Relaxed structures from a DFT study of these cases:
- cleavage on the (311) plane of CoSi2 (Fm-3m); fluorite-type structure
- the (311) surface of CoSi2 (Fm-3m); fluorite-type structure, cut between atomic planes 0.40 Å apart, with Co outermost on one side and Si on the other

They can include metastable forms, forms that only their symmetry keeps from distorting, and reference structures, such as a clean host or a free molecule. Many lattices were held, and may come from another functional. Learned potentials proposed many of the starting structures, and made any amorphous part.

A slab (10 Co and 20 Si atoms), relaxed in r2SCAN with the first 8 atoms held:
30
Lattice="3.7567 0 0 1.8783 6.2297 0 0 0 27.7" pbc="T T F"
Si 1.878 5.097 11.856
Si 1.878 0.566 12.657
Co 3.757 4.531 13.058
Si 3.757 2.265 13.458
Si 1.878 3.964 14.259
Co 1.878 1.699 14.66
Si 3.757 5.663 15.06
Si 3.757 1.133 15.861
Si 3.757 5.541 6.363
Co 3.757 3.286 6.661
Si 3.757 1.005 6.999
Si 1.878 2.789 7.834
Co 1.878 0.489 8.269
Si 3.757 4.433 8.627
Si 1.878 6.225 9.476
Co 1.878 3.946 9.842
Si 1.878 1.679 10.225
Si 3.757 3.392 11.067
Co 3.757 1.139 11.458
Co 1.878 5.091 16.26
Si 1.878 2.838 16.651
Si 3.757 4.55 17.492
Co 3.757 2.284 17.876
Si 3.757 0.005 18.241
Si 1.878 1.796 19.09
Co 3.757 5.741 19.448
Si 3.757 3.441 19.883
Si 1.878 5.225 20.719
Co 1.878 2.944 21.057
Si 1.878 0.688 21.354

A slab (10 Co and 20 Si atoms), relaxed in r2SCAN with the first 8 atoms held:
30
Lattice="3.7567 0 0 1.8783 6.2297 0 0 0 28.1" pbc="T T F"
Co 3.757 1.133 12.257
Si 1.878 5.097 12.657
Si 1.878 0.566 13.458
Co 3.757 4.531 13.859
Si 3.757 2.265 14.259
Si 1.878 3.964 15.06
Co 1.878 1.699 15.461
Si 3.757 5.663 15.861
Si 1.878 4.048 6.428
Si 3.757 5.633 7.152
Co 3.757 3.395 7.424
Si 3.757 1.167 7.816
Si 1.878 2.839 8.679
Co 1.878 0.583 9.039
Si 3.757 4.525 9.462
Si 3.757 0.02 10.251
Co 1.878 3.983 10.647
Si 1.878 1.714 11.06
Si 3.757 3.405 11.861
Si 3.757 1.125 16.645
Co 1.878 5.092 17.091
Si 1.878 2.829 17.456
Si 3.757 4.552 18.305
Co 3.757 2.277 18.626
Si 3.757 0.025 19.069
Si 1.878 1.659 19.825
Co 3.757 5.67 20.317
Si 3.757 3.367 20.653
Si 1.878 4.944 21.298
Co 1.878 2.763 21.743

A slab (10 Co and 20 Si atoms, net moment 0.5 μB), relaxed in r2SCAN with the first 8 atoms held:
30
Lattice="3.7567 0 0 1.8783 6.2297 0 0 0 28.1" pbc="T T F"
Co 3.757 1.133 12.257
Si 1.879 5.097 12.657
Si 1.879 0.566 13.458
Co 3.757 4.531 13.859
Si 3.757 2.265 14.259
Si 1.879 3.964 15.06
Co 1.879 1.699 15.461
Si 3.757 5.663 15.861
Si 1.879 4.059 6.444
Si 3.757 5.618 7.144
Co 3.757 3.379 7.432
Si 3.757 1.163 7.833
Si 1.879 2.833 8.683
Co 1.879 0.57 9.034
Si 3.757 4.517 9.461
Si 3.757 0.011 10.257
Co 1.879 3.977 10.65
Si 1.879 1.708 11.056
Si 3.757 3.403 11.867
Si 3.757 1.167 16.684
Co 1.879 5.123 17.112
Si 1.879 2.81 17.397
Si 3.757 4.622 18.217
Co 3.757 2.386 18.731
Si 3.757 0.13 19.066
Co 1.879 3.97 19.5
Si 1.879 1.647 19.931
Co 3.757 5.613 20.268
Si 3.757 3.296 21.045
Si 1.879 5.282 21.499
